Relaxed structures from a DFT study of an adatom of Bi on free-standing monolayer 2H-MoS2

They can include metastable forms and reference structures, such as a clean host or a free molecule. Learned potentials proposed many of the starting structures, and made any amorphous part.

A slab (BiMo36S72, charge -1), relaxed in HSE06:
109
Lattice="18.902 0 0 -9.451 16.3696 0 0 0 19" pbc="T T F"
S 0.001 1.835 6.721
S 3.147 1.816 6.741
S 6.3 1.816 6.741
S 9.452 1.817 6.741
S 12.606 1.817 6.74
S 15.753 1.835 6.721
S -1.575 4.547 6.749
S 4.724 4.548 6.742
S 7.877 4.548 6.742
S 11.03 4.549 6.743
S 1.573 4.551 6.745
S 14.18 4.551 6.745
S 3.148 7.277 6.748
S 6.3 7.278 6.744
S 9.454 7.278 6.745
S 4.722 10.004 6.746
S 7.877 10.009 6.745
S 11.031 10.004 6.748
S 0 12.729 6.75
S 3.151 12.731 6.748
S 6.288 12.723 6.722
S 9.466 12.723 6.724
S -7.861 15.451 6.722
S -4.724 15.455 6.745
S -1.575 15.456 6.746
S 1.574 15.456 6.742
S 4.713 15.451 6.721
S 7.877 15.46 6.738
S -3.148 7.277 6.752
S -0.001 7.277 6.751
S 12.605 7.278 6.75
S -4.723 10.004 6.754
S -1.575 10.003 6.754
S 1.574 10.004 6.751
S -6.301 12.731 6.752
S -3.15 12.729 6.752
Mo 0.029 0.016 8.258
Mo 6.3 -0.001 8.291
Mo 9.452 -0.001 8.29
Mo 15.725 0.016 8.257
Mo 1.568 2.728 8.286
Mo 4.725 2.728 8.287
Mo 7.876 2.727 8.287
Mo 11.028 2.727 8.286
Mo 14.185 2.728 8.285
Mo 17.327 2.716 8.286
Mo -3.149 5.457 8.296
Mo 0.001 5.457 8.296
Mo 3.15 5.456 8.292
Mo 6.301 5.457 8.289
Mo 9.452 5.457 8.289
Mo 12.603 5.456 8.293
Mo -4.724 8.186 8.3
Mo -1.574 8.185 8.301
Mo 1.575 8.185 8.298
Mo 4.726 8.186 8.293
Mo 7.876 8.187 8.29
Mo 11.027 8.186 8.295
Mo -6.3 10.913 8.299
Mo -3.15 10.913 8.302
Mo 0.001 10.913 8.3
Mo 3.151 10.913 8.295
Mo 6.298 10.92 8.288
Mo 9.455 10.92 8.29
Mo -4.725 13.641 8.297
Mo -1.575 13.64 8.297
Mo 1.576 13.641 8.294
Mo 4.736 13.647 8.285
Mo 7.876 13.61 8.259
Mo 11.016 13.648 8.289
Mo -6.304 16.363 8.286
Mo 3.155 16.363 8.284
S -0.002 1.797 9.837
S 3.146 1.816 9.833
S 6.299 1.82 9.835
S 9.454 1.819 9.835
S 12.607 1.815 9.832
S 15.754 1.797 9.837
S -1.574 4.534 9.838
S 1.574 4.541 9.84
S 4.726 4.545 9.836
S 7.876 4.546 9.835
S 11.027 4.544 9.837
S 14.179 4.541 9.84
S -3.149 7.272 9.847
S 0.001 7.273 9.846
S 3.153 7.274 9.841
S 6.302 7.276 9.838
S 9.45 7.276 9.839
S 12.6 7.274 9.843
S -4.726 10.005 9.849
S -1.574 10.004 9.848
S 1.578 10.005 9.846
S 4.729 10.008 9.841
S 7.876 10.01 9.837
S 11.023 10.008 9.843
S -6.311 12.74 9.841
S -3.151 12.734 9.847
S 0.003 12.734 9.845
S 3.162 12.739 9.837
S 6.319 12.746 9.839
S 9.433 12.746 9.84
S -7.895 15.47 9.839
S -4.73 15.462 9.84
S -1.574 15.463 9.839
S 1.581 15.462 9.837
S 4.746 15.47 9.836
S 7.876 15.461 9.859
Bi 7.869 15.457 12.279

A slab (BiMo36S72, charge -2, net moment 1 μB), relaxed in r2SCAN+rVV10:
109
Lattice="19.0338 0 0 -9.5169 16.4837 0 0 0 19" pbc="T T F"
S 0.002 1.846 6.711
S 3.17 1.829 6.735
S 6.347 1.83 6.739
S 9.518 1.83 6.738
S 12.694 1.828 6.734
S 15.863 1.845 6.711
S -1.585 4.578 6.741
S 1.587 4.583 6.738
S 4.758 4.58 6.739
S 7.932 4.578 6.739
S 11.107 4.579 6.739
S 14.278 4.583 6.737
S -3.168 7.327 6.746
S 0 7.329 6.746
S 3.171 7.327 6.743
S 6.346 7.327 6.738
S 9.519 7.328 6.739
S 12.693 7.327 6.743
S -4.755 10.075 6.746
S -1.585 10.072 6.749
S 1.587 10.074 6.746
S 4.756 10.074 6.737
S 7.932 10.077 6.733
S 11.109 10.073 6.737
S -6.344 12.82 6.74
S -3.169 12.819 6.746
S 0.001 12.82 6.746
S 3.174 12.82 6.74
S 6.334 12.813 6.711
S 9.53 12.814 6.712
S -7.916 15.562 6.711
S -4.755 15.565 6.738
S -1.585 15.565 6.743
S 1.586 15.564 6.737
S 4.746 15.562 6.71
S 7.931 15.567 6.732
Mo 0.029 0.016 8.256
Mo 6.345 0 8.293
Mo 9.52 0 8.293
Mo 15.834 0.014 8.256
Mo 1.577 2.746 8.284
Mo 4.759 2.746 8.289
Mo 7.933 2.747 8.291
Mo 11.107 2.745 8.288
Mo 14.286 2.746 8.283
Mo 17.45 2.732 8.282
Mo -3.172 5.493 8.294
Mo 0.002 5.493 8.295
Mo 3.173 5.493 8.293
Mo 6.346 5.495 8.291
Mo 9.519 5.495 8.291
Mo 12.692 5.493 8.293
Mo -4.756 8.242 8.299
Mo -1.585 8.241 8.301
Mo 1.587 8.243 8.299
Mo 4.76 8.244 8.293
Mo 7.932 8.246 8.288
Mo 11.104 8.244 8.293
Mo -6.345 10.99 8.294
Mo -3.171 10.99 8.301
Mo 0.002 10.99 8.301
Mo 3.175 10.991 8.294
Mo 6.344 10.997 8.283
Mo 9.521 10.996 8.283
Mo -4.758 13.736 8.295
Mo -1.584 13.736 8.299
Mo 1.59 13.737 8.294
Mo 4.772 13.745 8.282
Mo 7.93 13.705 8.256
Mo 11.093 13.745 8.282
Mo -6.349 16.475 8.284
Mo 3.18 16.476 8.283
S -0.001 1.812 9.841
S 3.166 1.827 9.838
S 6.345 1.832 9.845
S 9.521 1.833 9.844
S 12.697 1.826 9.838
S 15.866 1.811 9.84
S -1.586 4.563 9.842
S 1.586 4.572 9.845
S 4.759 4.577 9.844
S 7.932 4.578 9.844
S 11.107 4.576 9.844
S 14.279 4.572 9.845
S 3.176 7.324 9.848
S 6.349 7.329 9.844
S 9.516 7.33 9.844
S 12.688 7.324 9.847
S 4.765 10.08 9.844
S 7.932 10.081 9.839
S 11.1 10.079 9.845
S -6.357 12.827 9.843
S 3.187 12.828 9.843
S 6.362 12.832 9.841
S 9.501 12.834 9.839
S -7.947 15.576 9.841
S -4.764 15.57 9.845
S -1.585 15.57 9.848
S 1.596 15.569 9.844
S 4.777 15.577 9.842
S -3.17 7.322 9.852
S 0.002 7.323 9.852
S -4.761 10.076 9.852
S -1.585 10.072 9.854
S 1.593 10.075 9.852
S -3.172 12.823 9.852
S 0.005 12.824 9.852
S 7.93 15.567 9.852
Bi 7.925 15.565 12.29

A slab (BiMo36S72, charge -2, net moment 1 μB), relaxed in r2SCAN+rVV10:
109
Lattice="19.0338 0 0 -9.5169 16.4837 0 0 0 19" pbc="T T F"
S -0.005 1.842 6.711
S 3.164 1.825 6.732
S 6.341 1.827 6.734
S 9.512 1.827 6.734
S 12.689 1.825 6.732
S 15.858 1.842 6.71
S -1.59 4.574 6.738
S 1.581 4.579 6.734
S 4.752 4.577 6.734
S 7.927 4.575 6.734
S 11.102 4.577 6.734
S 14.272 4.579 6.734
S -3.174 7.325 6.742
S -0.006 7.325 6.742
S 3.166 7.323 6.739
S 6.34 7.326 6.734
S 9.513 7.326 6.734
S 12.688 7.323 6.739
S -4.762 10.072 6.742
S -1.59 10.069 6.744
S 1.582 10.072 6.742
S 4.75 10.071 6.734
S 7.927 10.074 6.73
S 11.103 10.072 6.734
S -6.35 12.818 6.738
S -3.175 12.817 6.742
S -0.005 12.817 6.741
S 3.17 12.818 6.737
S 6.329 12.811 6.71
S 9.524 12.811 6.71
S -7.922 15.559 6.71
S -4.762 15.562 6.735
S -1.59 15.562 6.739
S 1.581 15.562 6.735
S 4.742 15.559 6.709
S 7.927 15.564 6.731
Mo 0.024 0.012 8.255
Mo 15.83 0.012 8.255
Mo 1.572 2.743 8.282
Mo 4.753 2.743 8.285
Mo 7.927 2.744 8.287
Mo 11.1 2.743 8.285
Mo 14.281 2.743 8.281
Mo 17.443 2.729 8.281
Mo -0.003 5.49 8.291
Mo 3.167 5.49 8.289
Mo 6.34 5.492 8.287
Mo 9.513 5.493 8.287
Mo 12.686 5.49 8.289
Mo 15.857 5.49 8.291
Mo -1.59 8.238 8.296
Mo 1.582 8.24 8.294
Mo 4.755 8.241 8.289
Mo 7.927 8.243 8.285
Mo 11.099 8.241 8.289
Mo 14.272 8.24 8.294
Mo -3.177 10.987 8.297
Mo -0.003 10.987 8.296
Mo 3.17 10.987 8.291
Mo 6.338 10.993 8.281
Mo 9.515 10.994 8.281
Mo 12.684 10.987 8.291
Mo -4.764 13.733 8.291
Mo -1.59 13.733 8.294
Mo 1.584 13.733 8.291
Mo 4.766 13.743 8.28
Mo 7.927 13.702 8.255
Mo 11.087 13.743 8.281
Mo -6.355 16.473 8.282
Mo -3.178 16.481 8.289
Mo -0.003 16.481 8.289
Mo 3.175 16.473 8.281
S -0.007 1.809 9.84
S 3.162 1.824 9.836
S 6.339 1.83 9.84
S 9.514 1.83 9.84
S 12.692 1.824 9.835
S 15.86 1.809 9.84
S -1.59 4.561 9.84
S 1.581 4.57 9.842
S 4.753 4.574 9.84
S 7.927 4.575 9.839
S 11.1 4.574 9.84
S 14.272 4.57 9.842
S -3.176 7.321 9.848
S -0.004 7.321 9.848
S 3.17 7.321 9.843
S 6.343 7.326 9.839
S 9.51 7.326 9.84
S 12.683 7.321 9.843
S -4.766 10.073 9.848
S -1.59 10.069 9.85
S 1.586 10.073 9.848
S 4.759 10.076 9.842
S 7.927 10.077 9.836
S 11.095 10.076 9.842
S -6.361 12.824 9.841
S -3.178 12.82 9.848
S -0.002 12.82 9.848
S 3.181 12.824 9.84
S 6.357 12.83 9.839
S 9.496 12.83 9.839
S -7.952 15.574 9.841
S -4.77 15.567 9.842
S -1.59 15.567 9.844
S 1.589 15.567 9.841
S 4.772 15.574 9.841
S 7.927 15.564 9.853
Bi 7.926 15.56 12.291

A slab (BiMo36S72, charge +1, net moment 2 μB), relaxed in HSE06:
109
Lattice="18.902 0 0 -9.451 16.3696 0 0 0 19" pbc="T T F"
S -0.014 1.811 6.713
S 3.141 1.814 6.682
S 6.287 1.813 6.675
S 9.437 1.812 6.671
S 12.586 1.813 6.675
S 15.732 1.814 6.682
S -1.595 4.541 6.682
S 1.566 4.541 6.682
S 4.713 4.54 6.679
S 7.862 4.54 6.671
S 11.011 4.54 6.671
S 14.161 4.54 6.678
S -3.167 7.267 6.675
S -0.014 7.263 6.678
S 3.138 7.267 6.675
S 6.288 7.267 6.671
S 9.437 7.267 6.67
S 12.586 7.267 6.671
S -4.741 9.995 6.671
S -1.59 9.994 6.671
S 1.561 9.994 6.671
S 4.712 9.995 6.671
S 7.862 9.994 6.671
S 11.011 9.994 6.671
S -6.316 12.722 6.675
S -3.166 12.724 6.671
S -0.014 12.724 6.67
S 3.138 12.724 6.671
S 6.288 12.722 6.675
S 9.437 12.722 6.678
S -7.891 15.446 6.682
S 7.862 15.446 6.682
S -4.743 15.454 6.678
S -1.591 15.453 6.671
S 1.562 15.453 6.671
S 4.714 15.454 6.678
Mo 1.586 2.735 8.238
Mo 4.718 2.721 8.229
Mo 7.864 2.722 8.221
Mo 11.01 2.722 8.22
Mo 14.155 2.721 8.229
Mo 17.287 2.735 8.238
Mo -0.014 5.447 8.231
Mo 9.437 5.449 8.219
Mo 3.14 5.454 8.229
Mo 6.29 5.45 8.222
Mo 12.584 5.45 8.222
Mo 15.733 5.454 8.229
Mo -1.591 8.177 8.222
Mo 1.562 8.177 8.222
Mo 4.714 8.177 8.22
Mo 7.862 8.176 8.219
Mo 11.011 8.176 8.219
Mo 14.16 8.177 8.22
Mo -3.165 10.904 8.219
Mo -0.014 10.904 8.218
Mo 3.137 10.904 8.219
Mo 6.287 10.902 8.22
Mo 9.437 10.901 8.222
Mo 12.586 10.902 8.22
Mo -4.74 13.631 8.222
Mo -1.59 13.633 8.218
Mo 1.561 13.633 8.218
Mo 4.712 13.631 8.222
Mo 7.859 13.626 8.229
Mo 11.015 13.626 8.229
Mo 9.437 16.332 8.238
Mo -6.316 16.362 8.231
Mo -3.163 16.362 8.222
Mo -0.014 16.362 8.219
Mo 3.135 16.362 8.222
Mo 6.287 16.362 8.231
S -0.014 1.811 9.741
S 3.155 1.81 9.781
S 6.297 1.81 9.772
S 9.437 1.81 9.768
S 12.577 1.81 9.772
S 15.719 1.81 9.781
S 4.721 4.544 9.775
S 7.865 4.54 9.769
S 11.008 4.54 9.769
S 14.152 4.544 9.774
S -1.599 4.555 9.781
S 1.57 4.555 9.781
S -3.169 7.276 9.772
S -0.014 7.273 9.772
S 3.141 7.276 9.772
S 6.29 7.269 9.769
S 9.437 7.267 9.767
S 12.584 7.269 9.769
S -4.74 9.995 9.768
S -1.59 9.998 9.767
S 1.561 9.998 9.767
S 4.711 9.995 9.768
S 7.861 9.991 9.769
S 11.012 9.991 9.769
S -6.309 12.715 9.772
S -3.163 12.722 9.767
S -0.014 12.724 9.765
S 3.134 12.722 9.767
S 6.281 12.715 9.772
S 9.437 12.712 9.775
S -7.881 15.436 9.781
S -4.735 15.449 9.772
S 4.706 15.449 9.772
S 7.852 15.436 9.781
S -1.587 15.451 9.767
S 1.559 15.451 9.767
Bi -0.008 1.814 12.33

A slab (BiMo36S72, net moment 3 μB), relaxed in HSE06:
109
Lattice="18.902 0 0 -9.451 16.3696 0 0 0 19" pbc="T T F"
S -0.002 1.817 6.294
S 3.149 1.818 6.29
S 6.3 1.818 6.288
S 9.451 1.818 6.287
S 12.602 1.818 6.289
S 15.754 1.817 6.294
S -1.575 4.544 6.293
S 1.574 4.546 6.289
S 4.725 4.546 6.287
S 7.876 4.546 6.286
S 11.027 4.546 6.286
S 14.177 4.546 6.289
S -3.15 7.274 6.289
S 0 7.274 6.289
S 3.15 7.275 6.287
S 6.3 7.275 6.286
S 9.451 7.275 6.286
S 12.602 7.275 6.287
S -4.725 10.004 6.288
S -1.575 10.003 6.288
S 1.575 10.004 6.288
S 4.725 10.004 6.287
S 7.876 10.004 6.287
S 11.026 10.004 6.287
S -6.302 12.733 6.29
S -3.151 12.732 6.289
S 0 12.732 6.289
S 3.151 12.733 6.29
S 6.301 12.733 6.29
S 9.451 12.733 6.29
S -7.878 15.462 6.294
S -4.727 15.46 6.29
S -1.575 15.46 6.288
S 1.577 15.46 6.29
S 4.728 15.461 6.294
S 7.876 15.462 6.295
Mo -0.001 0 7.844
Mo 3.15 0 7.839
Mo 6.301 0 7.836
Mo 9.451 0 7.836
Mo 12.601 0 7.839
Mo 15.752 0 7.844
Mo -1.575 2.727 7.844
Mo 1.576 2.729 7.837
Mo 4.726 2.728 7.835
Mo 7.876 2.728 7.834
Mo 11.026 2.728 7.835
Mo 14.175 2.728 7.837
Mo -3.151 5.456 7.838
Mo 0 5.456 7.838
Mo 3.151 5.457 7.835
Mo 6.301 5.456 7.833
Mo 9.451 5.456 7.833
Mo 12.601 5.457 7.835
Mo -4.726 8.184 7.835
Mo -1.575 8.184 7.836
Mo 1.575 8.185 7.836
Mo 4.725 8.185 7.834
Mo 7.876 8.184 7.833
Mo 11.026 8.185 7.834
Mo -6.301 10.913 7.836
Mo -3.15 10.913 7.836
Mo 0 10.913 7.836
Mo 3.15 10.913 7.836
Mo 6.301 10.912 7.835
Mo 9.451 10.912 7.835
Mo -7.876 13.641 7.839
Mo -4.726 13.641 7.837
Mo -1.575 13.641 7.836
Mo 1.575 13.641 7.837
Mo 4.726 13.641 7.839
Mo 7.876 13.64 7.837
S 0.002 1.82 9.39
S 3.152 1.82 9.385
S 6.301 1.819 9.383
S 9.45 1.819 9.383
S 12.599 1.82 9.385
S 15.749 1.82 9.39
S -1.575 4.549 9.388
S 1.577 4.548 9.385
S 4.727 4.548 9.382
S 7.876 4.547 9.381
S 11.025 4.548 9.382
S 14.174 4.548 9.384
S -3.151 7.276 9.384
S 0 7.276 9.384
S 3.151 7.276 9.383
S 6.301 7.275 9.381
S 9.451 7.275 9.381
S 12.601 7.275 9.382
S -4.726 10.003 9.383
S -1.575 10.004 9.383
S 1.575 10.003 9.383
S 4.726 10.002 9.383
S 7.876 10.002 9.382
S 11.026 10.002 9.382
S -6.3 12.731 9.385
S -3.15 12.731 9.384
S 0 12.731 9.384
S 3.15 12.731 9.385
S 6.301 12.729 9.385
S 9.451 12.729 9.385
S -7.874 15.459 9.389
S -4.724 15.46 9.385
S -1.575 15.46 9.384
S 1.574 15.46 9.385
S 4.724 15.459 9.389
S 7.876 15.457 9.391
Bi 17.331 0.913 12.714

A slab (BiMo36S72, charge -1, net moment 4 μB), relaxed in HSE06:
109
Lattice="18.902 0 0 -9.451 16.3696 0 0 0 19" pbc="T T F"
S -0.001 1.82 6.257
S 3.15 1.818 6.254
S 6.302 1.818 6.253
S 9.451 1.82 6.253
S 12.601 1.818 6.254
S 15.754 1.818 6.257
S -1.576 4.545 6.256
S 1.576 4.547 6.254
S 4.725 4.548 6.253
S 7.875 4.546 6.252
S 11.027 4.547 6.253
S 14.176 4.548 6.254
S -3.149 7.274 6.254
S -0.001 7.276 6.254
S 3.149 7.275 6.253
S 6.301 7.275 6.252
S 9.451 7.276 6.253
S 12.601 7.275 6.253
S -4.725 10.005 6.254
S -1.576 10.003 6.254
S 1.576 10.004 6.254
S 4.725 10.005 6.253
S 7.875 10.003 6.253
S 11.027 10.003 6.253
S -6.302 12.732 6.254
S -3.149 12.732 6.254
S 0 12.733 6.254
S 3.15 12.732 6.254
S 6.302 12.732 6.254
S 9.451 12.733 6.254
S -7.876 15.461 6.256
S -4.727 15.461 6.254
S -1.576 15.459 6.253
S 1.577 15.46 6.254
S 4.727 15.462 6.256
S 7.875 15.46 6.257
Mo 0 0 7.803
Mo 3.15 0.001 7.8
Mo 6.301 0 7.798
Mo 9.451 0 7.798
Mo 12.602 0 7.8
Mo 15.752 0 7.803
Mo -1.575 2.728 7.803
Mo 1.577 2.729 7.799
Mo 4.726 2.728 7.798
Mo 7.876 2.728 7.798
Mo 11.026 2.728 7.798
Mo 14.176 2.729 7.799
Mo -3.151 5.456 7.8
Mo 0 5.456 7.8
Mo 3.151 5.457 7.798
Mo 6.301 5.457 7.797
Mo 9.451 5.456 7.798
Mo 12.601 5.457 7.798
Mo -4.726 8.185 7.799
Mo -1.575 8.185 7.799
Mo 1.575 8.185 7.798
Mo 4.725 8.185 7.798
Mo 7.876 8.184 7.798
Mo 11.026 8.185 7.798
Mo -6.301 10.913 7.798
Mo -3.15 10.913 7.799
Mo 0 10.913 7.799
Mo 3.15 10.913 7.798
Mo 6.301 10.912 7.798
Mo 9.451 10.912 7.798
Mo -7.876 13.641 7.8
Mo -4.725 13.641 7.799
Mo -1.575 13.641 7.799
Mo 1.576 13.642 7.799
Mo 4.726 13.641 7.8
Mo 7.876 13.64 7.799
S 0.002 1.821 9.346
S 3.151 1.819 9.344
S 6.302 1.819 9.343
S 9.45 1.82 9.343
S 12.599 1.819 9.344
S 15.752 1.82 9.347
S -1.576 4.548 9.346
S 1.578 4.548 9.344
S 4.726 4.549 9.343
S 7.875 4.546 9.343
S 11.026 4.547 9.343
S 14.175 4.55 9.344
S -3.15 7.276 9.344
S 0 7.277 9.344
S 3.15 7.275 9.343
S 6.302 7.275 9.343
S 9.45 7.276 9.343
S 12.6 7.275 9.343
S -4.726 10.005 9.343
S -1.576 10.003 9.344
S 1.576 10.003 9.343
S 4.725 10.004 9.343
S 7.875 10.002 9.343
S 11.027 10.003 9.343
S -6.301 12.73 9.344
S -3.149 12.732 9.344
S 0 12.733 9.344
S 3.15 12.731 9.344
S 6.302 12.73 9.344
S 9.451 12.731 9.344
S -7.873 15.459 9.346
S -4.725 15.461 9.344
S -1.576 15.459 9.343
S 1.576 15.46 9.344
S 4.724 15.461 9.346
S 7.875 15.458 9.347
Bi 17.332 0.908 12.748

A slab (BiMo36S72, charge +1, net moment 2 μB), relaxed in rev-vdW-DF2:
109
Lattice="19.0201 0 0 -9.5101 16.4719 0 0 0 19" pbc="T T F"
S 0.007 1.837 6.667
S 3.173 1.832 6.669
S 6.341 1.832 6.664
S 9.509 1.831 6.664
S 12.677 1.832 6.668
S 15.844 1.837 6.666
S -1.585 4.573 6.669
S 1.588 4.577 6.667
S 4.757 4.576 6.664
S 7.925 4.575 6.663
S 11.093 4.575 6.664
S 14.262 4.577 6.666
S -3.171 7.32 6.664
S 0.001 7.32 6.665
S 3.171 7.32 6.664
S 6.34 7.319 6.664
S 9.509 7.319 6.663
S 12.679 7.32 6.664
S -4.756 10.066 6.664
S -1.585 10.066 6.664
S 1.586 10.066 6.665
S 4.755 10.063 6.667
S 7.925 10.062 6.668
S 11.095 10.063 6.666
S -6.341 12.813 6.669
S -3.17 12.813 6.665
S 0.001 12.813 6.665
S 3.172 12.813 6.669
S 6.337 12.802 6.665
S 9.513 12.802 6.665
S -7.916 15.559 6.666
S -4.753 15.559 6.667
S -1.585 15.558 6.665
S 1.583 15.559 6.667
S 4.747 15.559 6.667
S 7.926 15.557 6.689
Mo 0.028 0.015 8.237
Mo 3.177 0.002 8.239
Mo 6.342 0.002 8.234
Mo 9.508 0.002 8.234
Mo 12.674 0.002 8.239
Mo 15.824 0.016 8.236
Mo -1.585 2.742 8.239
Mo 4.759 2.747 8.235
Mo 7.925 2.746 8.233
Mo 11.092 2.747 8.234
Mo 1.59 2.751 8.239
Mo 14.261 2.751 8.238
Mo 0.002 5.49 8.235
Mo 3.173 5.491 8.234
Mo 6.341 5.49 8.233
Mo 9.509 5.49 8.232
Mo 12.677 5.491 8.233
Mo 15.848 5.49 8.235
Mo -4.756 8.235 8.232
Mo -1.585 8.235 8.232
Mo 1.586 8.236 8.233
Mo 4.756 8.233 8.234
Mo 7.925 8.231 8.234
Mo 11.094 8.233 8.233
Mo -3.171 10.982 8.232
Mo 0.001 10.982 8.233
Mo 3.171 10.98 8.235
Mo 6.338 10.975 8.238
Mo 9.512 10.974 8.238
Mo 12.679 10.98 8.234
Mo -7.927 13.728 8.238
Mo -4.754 13.728 8.235
Mo -1.585 13.728 8.233
Mo 1.585 13.729 8.235
Mo 4.758 13.728 8.238
Mo 7.925 13.694 8.235
S 7.925 15.555 9.746
S 0.008 1.841 9.808
S 3.179 1.835 9.806
S 6.343 1.832 9.803
S 9.507 1.832 9.803
S 12.672 1.835 9.805
S 15.842 1.841 9.808
S -1.585 4.578 9.803
S 1.589 4.583 9.805
S 4.758 4.577 9.803
S 7.925 4.575 9.801
S 11.092 4.577 9.802
S 14.26 4.582 9.804
S -3.171 7.322 9.801
S 0 7.322 9.801
S 3.171 7.321 9.802
S 6.34 7.317 9.802
S 9.51 7.317 9.802
S 12.679 7.321 9.801
S -4.754 10.065 9.801
S -1.585 10.066 9.8
S 1.584 10.066 9.801
S 4.752 10.059 9.804
S 7.925 10.056 9.805
S 11.098 10.059 9.804
S -6.338 12.81 9.803
S -3.169 12.811 9.802
S -0.001 12.811 9.802
S 3.169 12.811 9.803
S 6.335 12.799 9.808
S 9.515 12.799 9.807
S -7.911 15.558 9.808
S -4.747 15.557 9.804
S -1.585 15.558 9.802
S 1.578 15.558 9.805
S 4.743 15.558 9.807
Bi 7.928 15.558 12.337

A slab (BiMo36S72, net moment 3 μB), relaxed in r2SCAN+rVV10:
109
Lattice="19.0338 0 0 -9.5169 16.4837 0 0 0 19" pbc="T T F"
S -0.001 1.831 6.466
S 3.174 1.831 6.465
S 6.345 1.831 6.466
S 9.517 1.831 6.466
S 12.688 1.831 6.464
S 15.863 1.831 6.466
S -1.586 4.577 6.468
S 1.586 4.58 6.465
S 4.759 4.579 6.465
S 7.931 4.579 6.465
S 11.103 4.579 6.465
S 14.276 4.58 6.464
S -3.171 7.326 6.468
S 0 7.326 6.468
S 3.172 7.327 6.466
S 6.345 7.326 6.465
S 9.517 7.326 6.465
S 12.69 7.327 6.466
S -4.758 10.074 6.468
S -1.586 10.073 6.468
S 1.586 10.074 6.467
S 4.758 10.073 6.466
S 7.931 10.073 6.465
S 11.104 10.073 6.466
S -6.345 12.821 6.468
S -3.172 12.821 6.468
S 0 12.821 6.468
S 3.173 12.821 6.468
S 6.344 12.82 6.464
S 9.518 12.82 6.465
S -7.932 15.569 6.469
S -4.759 15.568 6.468
S -1.586 15.567 6.467
S 1.587 15.568 6.468
S 4.76 15.569 6.468
S 7.931 15.57 6.466
Mo -0.001 0.001 8.025
Mo 3.172 0.001 8.023
Mo 6.345 0 8.023
Mo 9.517 0 8.023
Mo 12.69 0.001 8.023
Mo 15.863 0.001 8.025
Mo -1.586 2.746 8.025
Mo 1.588 2.748 8.017
Mo 4.76 2.748 8.021
Mo 7.931 2.747 8.021
Mo 11.102 2.748 8.021
Mo 14.273 2.748 8.017
Mo -3.173 5.494 8.023
Mo 0.001 5.494 8.023
Mo 3.173 5.495 8.021
Mo 6.345 5.495 8.021
Mo 9.517 5.495 8.021
Mo 12.689 5.495 8.021
Mo -4.758 8.242 8.023
Mo -1.586 8.242 8.024
Mo 1.587 8.242 8.023
Mo 4.759 8.242 8.021
Mo 7.931 8.242 8.021
Mo 11.103 8.242 8.021
Mo -6.344 10.989 8.023
Mo -3.172 10.989 8.024
Mo 0 10.989 8.024
Mo 3.173 10.989 8.023
Mo 6.345 10.988 8.021
Mo 9.517 10.988 8.021
Mo -7.932 13.736 8.023
Mo -4.759 13.737 8.024
Mo -1.586 13.737 8.024
Mo 1.587 13.737 8.024
Mo 4.76 13.736 8.023
Mo 7.931 13.734 8.017
S 0.002 1.833 9.58
S 3.173 1.833 9.577
S 6.345 1.832 9.578
S 9.517 1.832 9.578
S 12.689 1.833 9.577
S 15.86 1.833 9.58
S -1.586 4.579 9.581
S 1.588 4.578 9.577
S 4.759 4.579 9.576
S 7.931 4.579 9.577
S 11.103 4.579 9.576
S 14.274 4.578 9.577
S -3.172 7.325 9.579
S 0.001 7.325 9.579
S 3.173 7.326 9.578
S 6.345 7.326 9.577
S 9.517 7.326 9.577
S 12.689 7.326 9.578
S -4.759 10.073 9.579
S -1.586 10.073 9.58
S 1.587 10.073 9.579
S 4.759 10.073 9.578
S 7.931 10.073 9.576
S 11.103 10.073 9.578
S -6.345 12.821 9.579
S -3.172 12.821 9.58
S 0.001 12.821 9.58
S 3.173 12.821 9.579
S 6.346 12.819 9.577
S 9.516 12.819 9.577
S -7.931 15.568 9.581
S -4.759 15.569 9.579
S -1.586 15.569 9.579
S 1.587 15.569 9.579
S 4.759 15.568 9.581
S 7.931 15.566 9.58
Bi 17.45 0.92 12.536
